Relaxed structures from a DFT study of interstitial O in amorphous Ga-Zn oxide (Ga:Zn = 2:1)

They can include metastable forms and reference structures, such as a clean host or a free molecule. Learned potentials proposed many of the starting structures, and made any amorphous part.

A periodic cell (Ga48O97Zn24), relaxed in r2SCAN:
169
Lattice="12.7882 0 0 0 12.7882 0 0 0 12.7882" pbc="T T T"
O 8.897 6.359 0.135
O 8.467 10.553 0.108
O 12.474 1.554 0.151
Ga 5.639 3.43 0.18
Ga 2.376 7.655 0.237
O 5.999 5.293 0.334
O 7.045 2.327 0.612
O 1.014 6.413 0.559
Zn 7.114 6.958 0.601
O 11.147 11.929 0.634
Zn 5.14 9.028 0.692
O 3.712 0.694 0.794
Ga 0.034 12.717 0.96
Ga 11.899 3.151 1.133
Zn 2.044 4.662 1.177
O 4.064 7.422 1.183
O 10.844 9.039 1.203
O 1.545 9.015 1.282
Ga 4.287 11.801 1.336
O 7.997 0.06 1.402
Zn 12.521 8.124 1.44
Zn 9.961 0.309 1.627
O 5.773 10.719 1.554
Ga 7.547 11.054 1.619
Ga 9.586 5.821 1.722
O 10.482 2.112 1.94
O 4.894 3.318 1.9
O 0.775 3.46 1.913
O 10.884 4.579 1.927
Ga 7.008 1.397 2.236
Ga 3.976 1.775 2.293
O 7.362 7.889 2.297
O 8.249 4.682 2.37
Zn 9.235 8.774 2.379
Zn 6.355 4.571 2.482
O 5.411 0.614 2.739
O 2.554 5.672 2.742
O 3.219 11.444 2.788
O 0.399 12.626 2.775
Ga 9.483 3.359 2.852
Zn 2.489 9.498 2.882
Ga 3.982 6.8 3.035
O 9.807 7.05 3.084
O 8.381 10.361 3.099
O 12.722 7.319 3.222
O 5.545 5.965 3.427
O 7.945 2.311 3.514
O 10.231 12.442 3.477
O 2.745 1.944 3.625
O 3.993 8.593 3.566
Zn 0.937 2.957 3.75
Ga 1.135 6.064 3.798
Ga 1.838 12.031 3.838
Ga 6.895 7.168 3.907
Ga 11.861 0.066 4.105
Ga 11.192 7.418 4.207
O 1.298 10.277 4.165
Ga 8.915 11.538 4.404
Zn 5.54 12.414 4.395
O 12.308 1.804 4.474
O 7.479 12.709 4.614
O 9.864 3.651 4.709
O 0.456 4.658 4.726
O 10.947 9.194 4.655
O 7.745 6.012 5.109
O 3.387 6.476 5.132
O 2.062 7.148 5.057
Ga 12.612 9.953 5.14
Ga 8.192 1.515 5.191
Ga 4.59 9.017 5.24
O 5.181 10.79 5.291
Ga 3.122 1.621 5.44
O 6.089 7.957 5.399
O 1.969 0.131 5.476
Ga 9.34 5.275 5.454
O 10.987 6.167 5.546
O 4.874 1.09 5.641
Ga 11.052 2.465 5.592
O 12.267 11.759 5.56
O 9.83 1.123 5.96
O 9.326 11.144 6.121
Zn 3.206 4.894 6.243
O 2.594 3.103 6.333
Ga 12.417 5.135 6.375
Zn 6.325 6.279 6.522
O 0.061 8.727 6.482
Zn 10.152 9.431 6.474
O 7.407 2.406 6.665
O 3.502 8.969 6.779
O 11.81 3.427 6.916
Zn 1.809 7.611 6.982
Ga 5.565 11.148 7.042
Ga 0.788 12.674 7.009
Ga 5.909 1.368 7.142
O 4.936 5.105 7.192
Ga 10.351 12.348 7.236
O 9.07 5.015 7.289
O 1.308 5.594 7.277
O 9.282 7.991 7.426
O 11.942 0.712 7.468
O 6.632 12.505 7.594
O 6.193 9.617 7.792
O 3.928 11.622 7.801
O 1.113 11.05 7.855
Ga 8.42 3.421 7.952
O 11.041 10.626 7.959
O 1.964 0.951 8.14
O 11.69 5.874 8.133
Ga 12.662 9.582 8.125
Ga 2.755 10.173 8.059
Zn 2.057 2.888 8.204
Ga 7.712 8.654 8.183
Ga 9.967 6.428 8.259
Zn 4.891 8.25 8.267
O 6.687 7.113 8.373
Ga 11.764 2.292 8.534
O 4.802 1.717 8.561
O 1.503 8.685 8.681
Ga 3.558 0.341 8.814
O 9.856 2.576 8.787
O 3.499 7.005 8.76
O 9.363 12.54 8.822
Ga 0.483 5.301 8.942
Ga 4.352 5.377 8.909
O 7.213 3.789 9.235
O 0.353 3.456 9.256
O 11.512 8.618 9.324
Zn 7.448 11.891 9.303
O 3.086 4.1 9.373
O 8.372 9.934 9.391
Ga 10.244 9.985 9.641
Zn 7.207 5.685 9.707
O 3.751 9.619 9.684
Ga 9.224 1.233 9.901
Zn 6.08 2.383 9.942
O 9.103 6.3 9.906
Ga 2.63 8.048 10.089
O 11.966 1.342 10.183
O 7.372 0.961 10.314
O 5.39 5.532 10.437
O 0.909 6.246 10.416
O 3.686 12.471 10.524
Zn 12.607 8.105 10.732
O 6.373 10.921 10.795
Ga 4.537 10.851 10.868
Ga 3.261 3.472 11.082
O 10.994 10.901 11.053
O 1.997 2.188 11.293
Ga 0.171 2.432 11.257
Zn 11.237 0 11.425
O 4.926 2.742 11.448
O 9.421 8.845 11.372
Ga 7.624 9.623 11.437
Ga 9.744 7.051 11.472
O 1.441 8.76 11.468
O 3.528 7.386 11.571
O 9.649 1.078 11.669
O 11.511 6.967 11.922
Zn 2.637 0.502 11.964
Ga 0.034 5.686 11.973
O 12.306 3.965 12.134
Ga 4.618 6.017 12.076
O 6.476 8.362 12.187
Zn 7.845 0.985 12.264
O 3.273 4.697 12.462
Zn 1.806 10.317 12.536
O 3.85 10.546 12.627
O 1.238 12.07 12.565
Ga 10.351 10.246 12.694

A periodic cell (Ga48O97Zn24), relaxed in HSE06:
169
Lattice="12.7882 0 0 0 12.7882 0 0 0 12.7882" pbc="T T T"
O 12.47 1.544 0.148
O 8.892 6.36 0.135
O 8.463 10.554 0.116
Ga 5.636 3.433 0.183
Ga 2.368 7.645 0.236
O 5.982 5.295 0.327
O 1.016 6.398 0.543
O 7.041 2.334 0.613
Zn 7.108 6.959 0.601
O 11.148 11.934 0.64
Zn 5.131 9.037 0.671
O 3.721 0.693 0.8
Ga 0.034 12.713 0.964
Ga 11.889 3.144 1.127
Zn 2.031 4.674 1.18
O 4.04 7.457 1.198
O 10.843 9.056 1.2
O 1.54 9.013 1.274
Ga 4.283 11.8 1.336
O 7.996 0.065 1.401
Zn 12.52 8.16 1.471
O 5.773 10.73 1.546
Zn 9.961 0.304 1.646
Ga 7.543 11.062 1.621
Ga 9.572 5.816 1.722
O 10.479 2.112 1.939
O 4.904 3.305 1.902
O 0.762 3.457 1.902
O 10.861 4.568 1.908
Ga 7.008 1.4 2.229
Ga 3.984 1.768 2.298
O 7.372 7.879 2.305
O 8.241 4.678 2.373
Zn 9.23 8.776 2.375
Zn 6.345 4.567 2.497
O 5.42 0.618 2.745
O 2.547 5.688 2.742
Ga 9.48 3.359 2.843
O 3.208 11.448 2.78
O 0.398 12.63 2.777
Zn 2.49 9.504 2.874
Ga 3.976 6.812 3.031
O 9.822 7.051 3.067
O 8.383 10.373 3.095
O 12.721 7.316 3.231
O 5.538 5.976 3.417
O 7.948 2.303 3.509
O 10.241 12.437 3.489
O 2.754 1.956 3.622
O 3.974 8.592 3.59
Zn 0.928 2.96 3.739
Ga 1.138 6.071 3.808
Ga 1.829 12.022 3.837
Ga 6.889 7.166 3.908
Ga 11.868 0.065 4.112
O 1.282 10.274 4.145
Ga 11.188 7.408 4.206
Ga 8.92 11.539 4.406
Zn 5.555 12.419 4.407
O 12.303 1.803 4.474
O 7.491 12.709 4.622
O 9.858 3.65 4.7
O 0.455 4.664 4.723
O 10.963 9.176 4.676
O 7.75 6.014 5.102
O 3.371 6.468 5.128
O 2.074 7.122 5.077
Ga 12.618 9.951 5.146
Ga 8.199 1.517 5.186
Ga 4.596 9.02 5.245
O 5.185 10.789 5.297
Ga 3.121 1.617 5.432
O 6.087 7.955 5.394
O 1.968 0.131 5.466
Ga 9.337 5.267 5.45
O 10.982 6.155 5.537
O 4.869 1.088 5.644
Ga 11.048 2.468 5.583
O 12.286 11.757 5.555
O 9.831 1.13 5.957
O 9.346 11.148 6.116
Zn 3.237 4.879 6.228
O 2.606 3.099 6.326
Ga 12.412 5.128 6.371
Zn 6.337 6.283 6.525
O 0.078 8.75 6.501
Zn 10.161 9.432 6.487
O 7.406 2.396 6.66
O 3.518 8.972 6.789
O 11.8 3.426 6.907
Zn 1.798 7.61 6.996
Ga 5.565 11.138 7.047
Ga 0.794 12.675 7.008
Ga 5.911 1.357 7.136
O 4.94 5.114 7.198
Ga 10.352 12.351 7.24
O 9.054 5.009 7.282
O 1.281 5.595 7.285
O 9.284 7.991 7.439
O 11.946 0.709 7.464
O 6.626 12.497 7.591
O 6.208 9.615 7.789
O 3.934 11.616 7.809
Ga 8.415 3.412 7.945
O 1.127 11.061 7.865
O 11.045 10.635 7.961
O 1.976 0.951 8.127
O 11.664 5.869 8.13
Ga 12.677 9.605 8.137
Ga 2.763 10.169 8.063
Zn 2.053 2.891 8.194
Ga 7.719 8.655 8.195
Ga 9.946 6.414 8.257
Zn 4.901 8.251 8.269
O 6.694 7.117 8.375
Ga 11.759 2.287 8.528
O 4.814 1.7 8.557
O 1.521 8.7 8.692
Ga 3.562 0.338 8.809
O 9.852 2.572 8.775
O 3.505 7.009 8.775
O 9.364 12.549 8.819
Ga 0.449 5.292 8.938
Ga 4.341 5.376 8.907
O 0.346 3.45 9.238
O 7.22 3.78 9.23
O 11.541 8.661 9.341
Zn 7.455 11.896 9.298
O 3.098 4.085 9.374
O 8.384 9.929 9.398
Ga 10.253 9.998 9.644
Zn 7.207 5.674 9.701
O 3.767 9.626 9.689
Ga 9.222 1.24 9.895
Zn 6.078 2.378 9.942
O 9.1 6.303 9.91
Ga 2.658 8.068 10.097
O 11.966 1.345 10.177
O 7.379 0.965 10.313
O 5.387 5.525 10.424
O 0.876 6.219 10.415
O 3.686 12.474 10.519
Zn 12.626 8.068 10.722
O 6.379 10.919 10.79
Ga 4.548 10.866 10.866
Ga 3.258 3.462 11.082
O 10.966 10.921 11.062
O 1.989 2.187 11.296
Ga 0.165 2.424 11.259
Zn 11.229 0.017 11.438
O 9.415 8.846 11.381
Ga 7.628 9.628 11.444
O 4.927 2.749 11.45
Ga 9.738 7.055 11.476
O 1.457 8.747 11.467
O 3.531 7.372 11.58
O 9.651 1.107 11.657
O 11.501 6.958 11.912
Zn 2.637 0.499 11.968
Ga 0.013 5.676 11.977
O 12.297 3.953 12.132
Ga 4.609 5.99 12.052
O 6.481 8.371 12.19
Zn 7.856 1.007 12.262
O 3.273 4.682 12.46
Zn 1.813 10.312 12.532
O 3.856 10.559 12.619
O 1.243 12.065 12.58
Ga 10.342 10.256 12.695

A periodic cell (Ga48O97Zn24, charge -1, net moment 1 μB), relaxed in r2SCAN:
169
Lattice="12.7882 0 0 0 12.7882 0 0 0 12.7882" pbc="T T T"
O 12.424 1.522 0.127
O 8.871 6.274 0.105
Ga 2.345 7.671 0.136
O 8.479 10.548 0.101
Ga 5.674 3.457 0.186
O 5.992 5.319 0.341
Zn 5.128 9.073 0.521
O 7.067 2.33 0.601
O 0.995 6.449 0.558
Zn 7.146 6.995 0.624
O 3.758 0.675 0.741
O 11.139 11.902 0.67
Ga 0.02 12.709 0.956
Ga 11.908 3.108 1.143
O 4.096 7.436 1.055
O 1.588 9.029 1.215
O 10.951 9.019 1.214
Zn 1.989 4.744 1.274
Ga 4.299 11.787 1.321
O 7.966 0.021 1.396
Zn 12.595 8.063 1.533
O 5.77 10.677 1.53
Zn 9.927 0.286 1.613
Ga 7.557 10.993 1.625
Ga 9.594 5.803 1.704
O 4.937 3.296 1.913
O 0.808 3.395 1.882
O 10.863 4.519 1.912
O 10.505 2.059 1.992
Ga 7.008 1.39 2.213
Ga 3.99 1.754 2.243
O 7.475 7.855 2.328
O 8.26 4.676 2.401
Zn 6.374 4.567 2.507
Zn 9.493 8.836 2.601
O 5.42 0.571 2.703
O 3.182 11.42 2.739
O 2.572 5.752 2.806
O 0.386 12.64 2.768
Ga 9.501 3.34 2.86
Ga 4.029 6.827 2.853
Zn 2.447 9.505 2.851
O 9.985 6.996 3.023
O 8.387 10.35 3.124
O 0.18 7.343 3.311
O 5.527 5.981 3.416
O 7.936 2.29 3.501
O 10.228 12.427 3.464
O 2.75 1.874 3.557
O 3.89 8.525 3.588
Zn 0.96 3.045 3.755
Ga 1.817 12.027 3.819
Ga 6.922 7.151 3.898
Ga 11.832 0.17 4.071
Ga 1.421 6.214 4.221
Ga 11.37 7.324 4.198
O 1.285 10.263 4.184
O 10.91 9.162 4.331
Ga 8.952 11.52 4.434
Zn 5.617 12.396 4.365
O 12.328 1.872 4.487
O 9.83 3.604 4.734
O 0.541 4.664 4.745
O 7.53 12.693 4.668
Ga 12.462 10.047 4.971
O 7.745 5.986 5.097
Ga 8.237 1.531 5.187
Ga 4.619 9.009 5.195
O 5.192 10.779 5.248
O 2.971 6.455 5.33
Ga 3.189 1.557 5.353
Ga 9.349 5.257 5.445
O 6.099 7.947 5.375
O 2.003 0.108 5.455
O 10.953 6.143 5.543
O 12.263 11.839 5.491
O 4.94 1.041 5.595
Ga 11.088 2.499 5.652
O 9.866 1.115 5.949
O 0.645 7.019 5.958
Zn 3.477 4.81 6.065
O 9.445 11.067 6.121
O 2.828 3.073 6.221
Ga 12.543 5.246 6.403
Zn 10.288 9.351 6.447
O 12.257 8.998 6.465
Zn 6.414 6.312 6.557
O 7.426 2.414 6.659
O 3.581 8.975 6.752
O 11.801 3.483 6.974
Zn 2.263 7.308 7.021
Ga 5.545 11.164 7.008
Ga 0.787 12.729 6.975
Ga 5.933 1.364 7.117
O 5.032 5.125 7.213
O 9.037 5.035 7.291
Ga 10.362 12.355 7.266
O 11.942 0.751 7.449
O 9.281 8.01 7.422
O 1.378 5.057 7.525
O 6.633 12.498 7.568
O 6.226 9.666 7.783
O 1.13 11.09 7.799
O 3.905 11.656 7.758
Zn 2.022 3.104 8.027
Ga 8.402 3.44 7.968
Ga 2.748 10.177 7.967
O 1.937 1.089 8.064
Ga 12.66 9.65 8.133
O 11.085 10.789 8.133
O 11.707 5.943 8.154
Ga 9.968 6.436 8.237
Ga 7.744 8.709 8.184
Zn 4.938 8.289 8.312
O 6.694 7.178 8.395
O 4.825 1.712 8.527
O 1.509 8.68 8.52
Ga 11.735 2.294 8.559
Ga 3.503 0.41 8.744
O 3.482 6.994 8.684
O 9.829 2.607 8.825
O 9.282 12.605 8.786
Ga 4.345 5.347 8.907
Ga 0.374 5.229 9.048
O 7.181 3.812 9.239
O 11.524 8.654 9.321
Zn 7.419 11.922 9.293
O 0.22 3.42 9.449
O 3.156 4.034 9.405
O 8.386 9.948 9.445
O 3.748 9.615 9.617
Zn 7.194 5.711 9.713
Ga 10.272 10.018 9.673
Ga 9.204 1.249 9.925
Zn 6.038 2.403 9.94
O 9.09 6.302 9.884
Ga 2.572 8.072 10.007
O 11.909 1.277 10.19
O 7.334 0.982 10.322
O 5.377 5.599 10.43
O 3.626 12.489 10.449
O 0.887 6.236 10.457
Zn 12.554 8.06 10.737
Ga 4.515 10.891 10.79
O 6.353 10.933 10.775
Ga 3.229 3.483 11.14
O 11.004 10.885 11.112
Ga 0.128 2.43 11.222
O 1.965 2.205 11.362
O 1.41 8.79 11.386
O 9.438 8.817 11.404
Ga 7.654 9.636 11.407
O 4.919 2.775 11.475
Ga 9.715 7.019 11.469
O 3.486 7.385 11.477
Zn 11.21 12.774 11.464
O 9.604 1.044 11.693
Zn 2.627 0.507 11.942
O 11.477 6.919 11.908
Ga 0.006 5.658 12.009
Ga 4.593 6.039 12.084
O 6.511 8.354 12.143
O 12.275 3.946 12.174
Zn 7.792 0.933 12.259
O 3.239 4.74 12.502
Zn 1.793 10.329 12.484
O 3.855 10.56 12.559
O 1.244 12.078 12.572
Ga 10.37 10.197 12.728

A periodic cell (Ga48O97Zn24, charge -1, net moment 1 μB), relaxed in HSE06:
169
Lattice="12.7882 0 0 0 12.7882 0 0 0 12.7882" pbc="T T T"
O 12.428 1.519 0.128
O 8.87 6.268 0.107
Ga 2.342 7.662 0.133
O 8.479 10.55 0.105
Ga 5.669 3.459 0.185
O 5.978 5.319 0.333
O 0.993 6.443 0.548
Zn 5.125 9.078 0.511
O 7.06 2.334 0.603
Zn 7.147 6.996 0.623
O 3.768 0.67 0.745
O 11.144 11.906 0.672
Ga 0.021 12.709 0.956
Ga 11.901 3.104 1.139
O 4.084 7.453 1.06
O 1.592 9.022 1.211
O 10.962 9.035 1.216
Zn 1.985 4.748 1.273
Ga 4.296 11.783 1.32
O 7.967 0.025 1.395
O 5.772 10.687 1.524
Zn 9.931 0.28 1.627
Zn 12.603 8.073 1.55
Ga 7.557 10.999 1.625
Ga 9.579 5.793 1.707
O 4.941 3.288 1.909
O 0.79 3.407 1.883
O 10.842 4.506 1.9
O 10.503 2.058 1.991
Ga 7.01 1.39 2.208
Ga 3.999 1.746 2.245
O 7.487 7.839 2.337
O 8.252 4.668 2.408
Zn 6.363 4.562 2.517
Zn 9.506 8.837 2.603
O 5.429 0.576 2.708
O 3.177 11.425 2.734
O 2.579 5.752 2.803
Ga 4.028 6.835 2.849
Zn 2.453 9.509 2.848
O 0.388 12.646 2.766
Ga 9.499 3.336 2.856
O 10.005 6.993 3.005
O 8.397 10.359 3.116
O 0.184 7.336 3.329
O 5.523 5.987 3.41
O 7.94 2.277 3.499
O 10.236 12.427 3.475
O 2.761 1.886 3.551
O 3.884 8.521 3.601
Zn 0.942 3.049 3.751
Ga 1.809 12.02 3.817
Ga 6.921 7.145 3.899
Ga 11.841 0.168 4.072
Ga 1.424 6.201 4.212
Ga 11.367 7.311 4.198
O 1.273 10.262 4.166
O 10.921 9.145 4.343
Ga 8.96 11.518 4.435
Zn 5.63 12.401 4.374
O 12.318 1.87 4.489
O 9.825 3.6 4.731
O 7.541 12.687 4.676
O 0.533 4.675 4.753
Ga 12.465 10.043 4.975
O 7.751 5.989 5.097
Ga 8.239 1.526 5.186
Ga 4.627 9.011 5.194
Ga 3.191 1.559 5.341
O 2.934 6.456 5.335
O 5.199 10.778 5.253
O 2.003 0.114 5.442
Ga 9.346 5.246 5.447
O 6.099 7.945 5.367
O 10.947 6.13 5.537
O 12.283 11.837 5.479
O 4.934 1.037 5.598
Ga 11.078 2.493 5.649
O 9.862 1.115 5.952
Zn 3.498 4.817 6.045
O 0.623 7.017 6
O 9.469 11.066 6.113
O 2.848 3.078 6.202
Ga 12.527 5.226 6.412
O 12.277 9.006 6.469
Zn 10.304 9.345 6.458
Zn 6.422 6.32 6.56
O 7.424 2.403 6.656
O 3.598 8.985 6.757
O 11.785 3.471 6.972
Zn 2.278 7.331 7.028
Ga 5.546 11.155 7.011
Ga 0.793 12.731 6.969
Ga 5.932 1.354 7.111
O 5.027 5.145 7.214
O 9.027 5.026 7.289
Ga 10.361 12.352 7.271
O 11.943 0.744 7.446
O 9.286 8.007 7.435
O 1.35 5.036 7.529
O 6.625 12.492 7.567
O 6.245 9.666 7.779
O 1.14 11.098 7.796
O 3.912 11.652 7.763
O 1.948 1.09 8.048
Zn 2.033 3.111 8.005
Ga 8.399 3.429 7.963
Ga 2.754 10.182 7.969
Ga 12.669 9.666 8.131
O 11.088 10.795 8.136
O 11.686 5.927 8.16
Ga 9.953 6.423 8.241
Ga 7.755 8.707 8.196
Zn 4.95 8.298 8.319
O 6.701 7.183 8.397
O 4.831 1.7 8.522
O 1.526 8.703 8.53
Ga 11.729 2.281 8.561
Ga 3.504 0.409 8.739
O 3.485 7.004 8.694
O 9.822 2.595 8.816
O 9.28 12.604 8.786
Ga 4.334 5.353 8.904
Ga 0.351 5.209 9.048
O 7.183 3.805 9.232
O 11.55 8.684 9.33
Zn 7.421 11.924 9.292
O 3.16 4.031 9.4
O 0.197 3.409 9.454
O 8.4 9.934 9.459
O 3.766 9.625 9.62
Zn 7.194 5.702 9.709
Ga 10.284 10.028 9.674
Ga 9.199 1.248 9.919
Zn 6.035 2.399 9.939
O 9.088 6.304 9.89
Ga 2.597 8.096 10.012
O 11.911 1.269 10.188
O 7.337 0.985 10.323
O 5.371 5.599 10.419
O 3.627 12.492 10.443
O 0.861 6.209 10.457
Zn 12.571 8.027 10.721
Ga 4.525 10.904 10.789
O 6.359 10.928 10.77
Ga 3.224 3.479 11.132
O 10.983 10.893 11.12
Ga 0.123 2.425 11.219
O 1.961 2.206 11.362
O 1.422 8.78 11.384
O 9.436 8.812 11.423
Ga 7.663 9.638 11.414
O 4.917 2.787 11.473
Ga 9.712 7.018 11.475
O 3.488 7.379 11.482
Zn 11.203 12.782 11.474
O 9.605 1.063 11.681
Zn 2.626 0.508 11.944
O 11.472 6.913 11.899
Ga 12.778 5.649 12.013
Ga 4.587 6.023 12.066
O 6.519 8.363 12.148
O 12.271 3.938 12.176
Zn 7.803 0.954 12.259
O 3.236 4.734 12.492
Zn 1.797 10.324 12.484
O 3.861 10.569 12.552
O 1.25 12.073 12.585
Ga 10.366 10.198 12.73

A periodic cell (Ga48O97Zn24, charge -2), relaxed in r2SCAN:
169
Lattice="12.7882 0 0 0 12.7882 0 0 0 12.7882" pbc="T T T"
O 9.099 6.265 0.037
O 8.504 10.508 0.011
Ga 2.4 7.653 0.139
O 12.572 1.585 0.249
Ga 5.55 3.425 0.184
O 6.064 5.28 0.301
Zn 5.234 9.017 0.443
O 1.287 6.244 0.476
Zn 7.315 6.893 0.485
O 3.89 0.617 0.649
O 7.027 2.345 0.587
O 11.184 11.974 0.563
Ga 0.072 12.714 0.959
O 4.132 7.492 1.07
O 1.545 8.979 1.221
Ga 4.368 11.706 1.229
O 8.079 0.05 1.339
Ga 12.113 3.138 1.323
Zn 2.072 4.632 1.269
Zn 12.468 8.162 1.447
O 10.863 9.302 1.411
O 5.859 10.632 1.432
Ga 7.615 11.041 1.535
Zn 10.036 0.328 1.613
Ga 9.73 5.806 1.674
O 10.59 2.103 2.02
O 4.92 3.241 1.959
O 10.997 4.557 2.035
Ga 7.091 1.385 2.183
Ga 4.088 1.617 2.202
O 0.965 3.362 2.197
O 7.462 7.813 2.239
Zn 6.439 4.563 2.427
O 8.345 4.705 2.35
Zn 9.277 8.799 2.432
O 5.549 0.498 2.647
O 3.237 11.329 2.612
Ga 4.043 6.843 2.815
Zn 2.394 9.511 2.846
O 0.398 12.628 2.771
Ga 9.571 3.371 2.869
O 2.635 5.691 2.866
O 9.977 7.074 2.983
O 8.351 10.385 3.089
O 5.539 5.96 3.338
O 0.132 7.454 3.325
O 2.878 1.245 3.492
O 7.984 2.325 3.467
O 10.279 12.446 3.471
O 3.783 8.472 3.654
Ga 1.996 12.208 3.706
Ga 6.908 7.135 3.84
Ga 1.315 6.203 4.031
Ga 11.91 0.101 4.118
Zn 1.019 3.135 4.101
Ga 11.303 7.398 4.198
O 1.351 10.433 4.15
Ga 8.947 11.557 4.381
Zn 5.613 12.447 4.369
O 12.349 1.827 4.575
O 11.012 9.188 4.648
O 7.531 12.745 4.61
O 9.83 3.602 4.762
O 0.28 4.863 4.762
O 7.687 5.964 5.069
Ga 12.657 10.034 5.084
Ga 8.249 1.557 5.158
Ga 4.585 9.065 5.184
O 5.204 10.818 5.234
O 6.034 7.936 5.292
Ga 3.132 1.535 5.368
Ga 9.311 5.277 5.427
O 1.956 0.088 5.522
O 10.897 6.2 5.519
O 2.389 6.62 5.472
O 4.906 1.109 5.609
O 2.425 3.175 5.589
O 12.205 11.793 5.613
Ga 11.052 2.444 5.67
O 9.841 1.087 5.977
O 9.326 11.118 6.096
Zn 2.934 4.939 6.264
Zn 6.186 6.263 6.438
O 0.19 8.83 6.436
Zn 10.176 9.411 6.421
Ga 12.393 5.113 6.477
O 7.434 2.419 6.63
O 3.565 9.102 6.755
Zn 1.953 7.809 6.851
O 11.718 3.413 7.03
Ga 5.518 11.168 7.012
Ga 0.787 12.735 7.019
Ga 5.952 1.367 7.106
O 4.76 5.083 7.052
Ga 10.373 12.289 7.222
O 9.057 5.001 7.266
O 9.233 8.008 7.337
O 11.924 0.697 7.557
O 1.184 5.015 7.575
O 6.638 12.495 7.553
O 3.892 11.74 7.738
O 6.221 9.665 7.765
Ga 8.424 3.415 7.944
O 1.976 1.237 8.005
O 11.654 6.097 7.958
O 11.033 10.549 7.955
O 1.125 11.153 7.967
Ga 7.683 8.615 8.142
Ga 12.72 9.601 8.122
Ga 2.778 10.25 8.121
Zn 1.744 3.193 8.248
Ga 9.883 6.452 8.21
O 6.582 7.111 8.254
Zn 4.863 8.322 8.342
O 4.846 1.77 8.494
O 1.578 8.721 8.608
Ga 3.514 0.492 8.739
Ga 11.704 2.251 8.66
O 3.489 6.972 8.655
O 9.803 2.524 8.82
Ga 4.308 5.335 8.83
O 9.333 12.468 8.797
O 7.19 3.825 9.178
Ga 12.752 5.386 9.26
Zn 7.421 11.843 9.265
O 3.149 4.01 9.381
O 11.665 8.618 9.381
O 8.401 9.799 9.442
O 0.112 3.501 9.522
O 3.837 9.634 9.598
Zn 7.174 5.734 9.66
Ga 10.292 9.867 9.67
O 8.939 6.529 9.796
Ga 9.172 1.152 9.882
Zn 6.085 2.42 9.905
Ga 2.434 7.738 10.013
O 7.329 0.946 10.273
O 11.996 1.295 10.289
O 5.377 5.492 10.356
O 1.041 6.385 10.39
O 3.662 12.496 10.41
O 11.356 5.664 10.663
Ga 4.575 10.887 10.741
O 6.419 10.89 10.748
Zn 12.572 8.289 10.973
O 11.035 10.857 11.042
Ga 3.291 3.417 11.091
O 2.002 2.159 11.268
Ga 0.164 2.492 11.342
Ga 7.745 9.532 11.333
O 4.957 2.659 11.429
Ga 10.065 6.866 11.354
O 9.623 8.722 11.387
O 1.554 8.8 11.418
Zn 11.223 12.746 11.428
O 3.567 7.322 11.473
O 9.611 1.026 11.642
Zn 2.666 0.485 11.917
Ga 12.757 5.789 12.005
Ga 4.662 5.976 12.019
O 6.604 8.258 12.065
Zn 7.802 1.009 12.222
O 12.654 3.993 12.437
O 11.79 7.359 12.511
Zn 1.889 10.318 12.528
O 3.929 10.52 12.503
O 3.484 4.546 12.559
O 1.306 12.061 12.595
Ga 10.391 10.193 12.687
